Relaxed structures: I4/mcm Cr5B3(001) on Fm-3m Au(111)

4 cells of Cr5B3(001) on 15 of Au(111), with [010] along [3-41]; the film is strained by −1.2% and −4.9% in the plane and +2.3% along its normal. The learned potential PET-MAD placed the film on the substrate, for up to three pairs of terminations. DFT then relaxed up to 6 Å on each side of the interface, with the rest of the substrate held and the rest of the film rigid, and the same atoms of each slab alone.

The interface (75 Au, 72 B and 120 Cr atoms), relaxed in r2SCAN+rVV10:
267
Lattice="-2.9074 10.0714 0 -10.1757 -2.5178 0 0 0 38.4" pbc="T T F"
Au -10.174 -0.842 6.69
Au -7.267 -0.842 6.69
Au -4.359 -0.842 6.69
Au -8.721 1.676 6.69
Au -5.813 1.676 6.69
Au -2.906 1.676 6.69
Au -10.174 4.194 6.69
Au -7.267 4.194 6.69
Au -4.359 4.194 6.69
Au -1.452 4.194 6.69
Au -11.628 6.712 6.69
Au -8.721 6.711 6.69
Au -5.813 6.711 6.69
Au -2.906 6.711 6.69
Au -4.359 9.229 6.69
Au -8.722 -0.004 9.118
Au -5.814 -0.004 9.118
Au -2.907 -0.004 9.118
Au -10.176 2.514 9.118
Au -7.268 2.514 9.118
Au -4.361 2.514 9.118
Au -1.454 2.514 9.118
Au -11.629 5.032 9.118
Au -8.722 5.032 9.118
Au -5.814 5.032 9.118
Au -2.907 5.032 9.118
Au -10.176 7.55 9.118
Au -7.268 7.55 9.118
Au -4.361 7.55 9.118
Au -2.907 10.067 9.118
Au -8.722 -1.679 11.489
Au -10.176 0.839 11.489
Au -7.268 0.839 11.489
Au -4.361 0.839 11.489
Au -1.454 0.839 11.489
Au -11.629 3.357 11.489
Au -8.722 3.357 11.489
Au -5.815 3.357 11.489
Au -2.907 3.357 11.489
Au -10.176 5.875 11.489
Au -7.268 5.875 11.489
Au -4.361 5.875 11.489
Au -8.722 8.393 11.489
Au -5.815 8.393 11.489
Au -2.907 8.393 11.489
Au -7.29 -0.867 13.847
Au -4.398 -0.818 13.781
Au -8.661 1.645 13.838
Au -5.8 1.716 13.849
Au -2.918 1.724 13.847
Au -10.116 4.154 13.831
Au -1.386 4.167 13.832
Au -8.766 6.7 13.85
Au -2.899 6.706 13.836
Au -10.198 -0.905 13.864
Au -4.364 4.235 13.898
Au -7.225 4.25 13.871
Au -11.666 6.696 13.889
Au -5.81 6.726 13.906
Au -4.369 9.218 13.905
Au -3.133 0.038 16.134
Au -11.508 4.871 16.141
Au -2.694 5.008 16.15
Au -7.422 7.738 16.141
Au -8.811 -0.151 16.205
Au -6.013 0.117 16.212
Au -10.004 2.424 16.205
Au -7.178 2.674 16.21
Au -1.511 2.377 16.259
Au -4.298 2.66 16.299
Au -8.643 5.165 16.275
Au -10.281 7.437 16.283
Au -4.37 7.548 16.277
Au -5.762 5.159 16.46
Au -2.994 9.951 16.464
B -7.313 -1.157 17.922
B -10.488 0.677 17.911
B -5.579 1.844 17.914
B -8.757 3.678 17.903
B -2.164 0.003 18.011
B -3.747 5.043 17.989
B -12.072 5.725 17.996
B -6.917 6.873 18.003
Cr -3.598 1.405 18.711
Cr -2.303 3.633 18.695
Cr -10.132 5.18 18.699
Cr -8.85 7.415 18.707
Cr -8.667 0.171 18.83
Cr -0.815 1.327 18.791
Cr -7.41 2.35 18.828
Cr -5.086 3.714 18.79
Cr -7.389 5.044 18.79
Cr -2.306 6.345 18.775
Cr -5.042 6.46 18.762
Cr -11.591 7.549 18.792
Cr -3.772 8.66 18.762
Cr -6.505 8.769 18.782
Cr -5.934 0.047 18.858
Cr -10.143 2.477 18.852
B -9.426 -1.14 20.222
B -4.323 0.11 20.196
B -2.2 2.085 20.171
B -3.7 2.959 20.171
B -6.652 3.664 20.221
B -10.894 3.904 20.189
B -1.579 4.931 20.188
Cr -3.681 5.034 20.249
B -5.795 5.147 20.209
B -8.738 5.865 20.171
B -10.245 6.727 20.172
B -3.642 7.117 20.207
B -5.167 7.997 20.21
B -8.091 8.691 20.195
B -3.012 9.966 20.21
Cr -7.305 -1.264 20.27
Cr -2.22 0.008 20.264
Cr -10.593 0.635 20.266
B -7.275 0.821 20.259
B -8.803 1.703 20.258
Cr -5.485 1.889 20.268
Cr -8.773 3.787 20.263
Cr -12.034 5.673 20.253
Cr -6.95 6.921 20.26
Cr -5.854 0.001 21.713
Cr -8.658 0.191 21.734
Cr -0.788 1.273 21.702
Cr -3.562 1.459 21.705
Cr -7.421 2.334 21.734
Cr -10.224 2.523 21.71
Cr -2.339 3.587 21.704
Cr -5.113 3.769 21.701
Cr -7.331 5.048 21.701
Cr -10.108 5.235 21.704
Cr -2.245 6.309 21.7
Cr -5.019 6.489 21.713
Cr -8.877 7.358 21.706
Cr -11.655 7.546 21.702
Cr -3.787 8.622 21.714
Cr -6.564 8.803 21.704
B -7.308 -1.26 22.741
B -2.224 0.005 22.741
B -10.588 0.636 22.742
B -5.49 1.89 22.742
B -8.77 3.782 22.742
B -3.677 5.037 22.741
B -12.034 5.668 22.741
B -6.95 6.925 22.741
Cr -9.236 -0.811 23.767
Cr -4.148 0.448 23.767
Cr -6.92 0.615 23.791
Cr -9.159 1.909 23.792
Cr -1.832 1.874 23.791
Cr -4.071 3.168 23.792
Cr -6.841 3.335 23.767
Cr -10.69 4.225 23.767
Cr -1.753 4.594 23.767
Cr -5.602 5.484 23.767
Cr -8.374 5.65 23.791
Cr -10.612 6.944 23.792
Cr -3.286 6.909 23.791
Cr -5.524 8.203 23.792
Cr -8.295 8.371 23.767
Cr -3.207 9.63 23.767
Cr -7.312 -1.256 25.26
B -5.537 -0.182 25.259
Cr -2.224 0.003 25.26
B -8.474 0.508 25.26
Cr -10.582 0.633 25.259
B -0.449 1.077 25.259
B -3.386 1.767 25.26
Cr -5.494 1.892 25.259
B -7.603 2.016 25.26
B -10.541 2.706 25.259
B -2.515 3.275 25.26
Cr -8.766 3.78 25.26
B -5.453 3.965 25.259
B -6.99 4.854 25.259
Cr -3.678 5.039 25.26
B -9.928 5.544 25.26
Cr -12.036 5.669 25.259
B -1.902 6.113 25.259
B -4.84 6.803 25.26
Cr -6.948 6.928 25.259
B -9.057 7.051 25.26
B -11.994 7.742 25.259
B -3.969 8.31 25.26
B -6.906 9.001 25.259
Cr -6.919 0.616 26.727
Cr -9.158 1.909 26.727
Cr -1.831 1.874 26.727
Cr -4.071 3.168 26.727
Cr -8.373 5.651 26.727
Cr -10.612 6.944 26.727
Cr -3.285 6.91 26.727
Cr -5.524 8.203 26.727
Cr -9.236 -0.812 26.753
Cr -4.148 0.446 26.753
Cr -6.841 3.336 26.753
Cr -10.69 4.223 26.753
Cr -1.754 4.595 26.753
Cr -5.602 5.482 26.753
Cr -8.295 8.372 26.753
Cr -3.207 9.631 26.753
B -7.311 -1.255 27.754
B -2.223 0.004 27.754
B -10.582 0.633 27.754
B -5.494 1.892 27.754
B -8.765 3.78 27.754
B -3.677 5.039 27.754
B -12.036 5.668 27.754
B -6.948 6.927 27.754
Cr -5.896 0.026 28.808
Cr -8.663 0.177 28.789
Cr -0.808 1.285 28.808
Cr -3.575 1.436 28.789
Cr -7.413 2.348 28.789
Cr -10.181 2.499 28.807
Cr -2.325 3.606 28.789
Cr -5.093 3.758 28.807
Cr -7.349 5.061 28.808
Cr -10.117 5.213 28.789
Cr -2.261 6.32 28.808
Cr -5.029 6.472 28.789
Cr -8.866 7.383 28.789
Cr -11.635 7.535 28.807
Cr -3.779 8.642 28.789
Cr -6.547 8.793 28.807
B -9.425 -1.142 30.288
B -4.337 0.117 30.288
B -7.28 0.826 30.282
B -8.796 1.701 30.279
B -2.192 2.085 30.282
B -3.708 2.96 30.279
B -6.651 3.667 30.291
B -10.879 3.894 30.288
B -1.563 4.926 30.291
B -5.791 5.152 30.288
B -8.734 5.862 30.282
B -10.25 6.737 30.279
B -3.646 7.121 30.282
B -5.162 7.996 30.279
B -8.104 8.703 30.291
B -3.016 9.962 30.291
Cr -7.31 -1.254 30.396
Cr -2.223 0.005 30.396
Cr -10.581 0.634 30.393
Cr -5.494 1.893 30.393
Cr -8.764 3.782 30.396
Cr -3.676 5.041 30.396
Cr -12.035 5.669 30.393
Cr -6.947 6.928 30.393
Cr -5.892 0.027 31.692
Cr -8.656 0.198 31.708
Cr -0.804 1.286 31.692
Cr -3.568 1.457 31.708
Cr -7.426 2.329 31.708
Cr -10.183 2.499 31.692
Cr -2.338 3.588 31.708
Cr -5.095 3.758 31.692
Cr -7.345 5.063 31.692
Cr -10.109 5.234 31.708
Cr -2.257 6.322 31.692
Cr -5.021 6.493 31.708
Cr -8.88 7.365 31.708
Cr -11.637 7.535 31.692
Cr -3.792 8.624 31.708
Cr -6.549 8.794 31.692

The strained slab of I4/mcm Cr5B3(001) alone (72 B and 120 Cr atoms), relaxed in r2SCAN+rVV10:
192
Lattice="-2.9074 10.0714 0 -10.1757 -2.5178 0 0 0 26.88" pbc="T T F"
B -7.318 -1.255 6.593
B -2.23 0.004 6.593
B -10.588 0.633 6.593
B -5.501 1.892 6.593
B -8.771 3.78 6.593
B -3.683 5.039 6.593
B -12.042 5.669 6.593
B -6.954 6.928 6.593
Cr -5.926 0.04 7.315
Cr -8.69 0.144 7.283
Cr -0.838 1.298 7.315
Cr -3.603 1.402 7.283
Cr -7.399 2.381 7.283
Cr -10.163 2.485 7.315
Cr -2.311 3.64 7.283
Cr -5.075 3.745 7.315
Cr -7.38 5.075 7.315
Cr -10.144 5.179 7.283
Cr -2.292 6.334 7.315
Cr -5.056 6.438 7.283
Cr -8.852 7.417 7.283
Cr -11.617 7.521 7.315
Cr -3.764 8.676 7.283
Cr -6.529 8.78 7.315
B -9.432 -1.141 8.74
B -4.344 0.118 8.74
B -7.285 0.824 8.73
B -8.803 1.701 8.731
B -2.198 2.083 8.73
B -3.716 2.96 8.73
B -6.656 3.666 8.74
B -10.886 3.894 8.74
B -1.569 4.925 8.74
B -5.798 5.153 8.74
B -8.739 5.86 8.73
B -10.257 6.736 8.73
B -3.651 7.119 8.73
B -5.169 7.995 8.731
B -8.11 8.702 8.74
B -3.022 9.961 8.74
Cr -7.318 -1.255 8.814
Cr -2.23 0.004 8.814
Cr -10.588 0.633 8.814
Cr -5.5 1.892 8.813
Cr -8.771 3.78 8.813
Cr -3.683 5.039 8.814
Cr -12.042 5.669 8.813
Cr -6.954 6.928 8.813
Cr -5.874 0.01 10.247
Cr -0.786 1.268 10.247
Cr -10.214 2.515 10.247
Cr -5.126 3.774 10.247
Cr -7.328 5.045 10.247
Cr -2.24 6.304 10.247
Cr -11.668 7.551 10.247
Cr -6.58 8.81 10.247
Cr -8.657 0.201 10.259
Cr -3.569 1.46 10.259
Cr -7.432 2.324 10.259
Cr -2.344 3.583 10.259
Cr -10.111 5.237 10.259
Cr -5.023 6.496 10.259
Cr -8.885 7.359 10.259
Cr -3.797 8.618 10.259
B -7.317 -1.256 11.285
B -2.23 0.003 11.285
B -10.588 0.633 11.285
B -5.5 1.892 11.285
B -8.771 3.78 11.285
B -3.683 5.039 11.285
B -12.042 5.669 11.285
B -6.954 6.928 11.285
Cr -9.241 -0.81 12.307
Cr -4.154 0.448 12.307
Cr -6.926 0.615 12.33
Cr -9.164 1.909 12.332
Cr -1.838 1.874 12.33
Cr -4.076 3.168 12.332
Cr -6.847 3.336 12.307
Cr -10.695 4.225 12.307
Cr -1.759 4.595 12.307
Cr -5.607 5.484 12.307
Cr -8.379 5.651 12.33
Cr -10.618 6.945 12.332
Cr -3.291 6.91 12.33
Cr -5.53 8.204 12.332
Cr -8.3 8.371 12.307
Cr -3.212 9.63 12.307
Cr -7.318 -1.255 13.799
B -5.542 -0.181 13.799
Cr -2.23 0.004 13.799
B -8.479 0.509 13.8
Cr -10.588 0.633 13.799
B -0.454 1.077 13.799
B -3.392 1.768 13.8
Cr -5.5 1.892 13.799
B -7.609 2.016 13.799
B -10.546 2.707 13.799
B -2.521 3.275 13.799
Cr -8.771 3.78 13.799
B -5.458 3.966 13.799
B -6.996 4.854 13.799
Cr -3.683 5.039 13.799
B -9.933 5.544 13.8
Cr -12.041 5.669 13.799
B -1.908 6.113 13.799
B -4.845 6.803 13.8
Cr -6.953 6.928 13.799
B -9.062 7.052 13.799
B -12 7.742 13.799
B -3.974 8.311 13.799
B -6.912 9.002 13.799
Cr -9.242 -0.812 15.292
Cr -4.154 0.447 15.292
Cr -6.925 0.616 15.267
Cr -9.164 1.909 15.267
Cr -1.837 1.875 15.267
Cr -4.076 3.168 15.267
Cr -6.847 3.337 15.292
Cr -10.695 4.224 15.292
Cr -1.759 4.595 15.292
Cr -5.607 5.483 15.292
Cr -8.378 5.652 15.267
Cr -10.618 6.945 15.267
Cr -3.29 6.911 15.267
Cr -5.53 8.204 15.267
Cr -8.301 8.372 15.292
Cr -3.213 9.631 15.292
B -7.317 -1.255 16.293
B -2.229 0.004 16.293
B -10.588 0.633 16.294
B -5.5 1.892 16.294
B -8.77 3.781 16.293
B -3.683 5.04 16.293
B -12.041 5.669 16.294
B -6.953 6.928 16.294
Cr -5.901 0.026 17.348
Cr -8.669 0.178 17.328
Cr -0.813 1.285 17.348
Cr -3.581 1.437 17.328
Cr -7.418 2.348 17.328
Cr -10.187 2.499 17.346
Cr -2.33 3.607 17.328
Cr -5.099 3.758 17.346
Cr -7.355 5.062 17.348
Cr -10.123 5.213 17.328
Cr -2.267 6.321 17.348
Cr -5.035 6.472 17.328
Cr -8.872 7.384 17.328
Cr -11.641 7.535 17.346
Cr -3.784 8.643 17.328
Cr -6.553 8.794 17.346
B -9.431 -1.142 18.828
B -4.343 0.117 18.828
B -7.285 0.827 18.822
B -8.802 1.702 18.818
B -2.198 2.086 18.822
B -3.714 2.96 18.818
B -6.656 3.668 18.83
B -10.884 3.894 18.828
B -1.568 4.927 18.83
B -5.796 5.153 18.828
B -8.739 5.863 18.822
B -10.256 6.737 18.818
B -3.651 7.122 18.822
B -5.168 7.996 18.818
B -8.11 8.703 18.83
B -3.022 9.962 18.83
Cr -7.316 -1.253 18.935
Cr -2.228 0.006 18.935
Cr -10.587 0.634 18.933
Cr -5.499 1.893 18.933
Cr -8.77 3.782 18.935
Cr -3.682 5.041 18.935
Cr -12.041 5.67 18.933
Cr -6.953 6.929 18.933
Cr -5.897 0.028 20.231
Cr -8.661 0.198 20.247
Cr -0.809 1.287 20.231
Cr -3.573 1.457 20.247
Cr -7.432 2.33 20.247
Cr -10.189 2.5 20.231
Cr -2.344 3.588 20.247
Cr -5.101 3.759 20.231
Cr -7.351 5.064 20.231
Cr -10.115 5.234 20.247
Cr -2.263 6.322 20.231
Cr -5.027 6.493 20.247
Cr -8.885 7.365 20.247
Cr -11.643 7.535 20.231
Cr -3.797 8.624 20.247
Cr -6.555 8.794 20.231
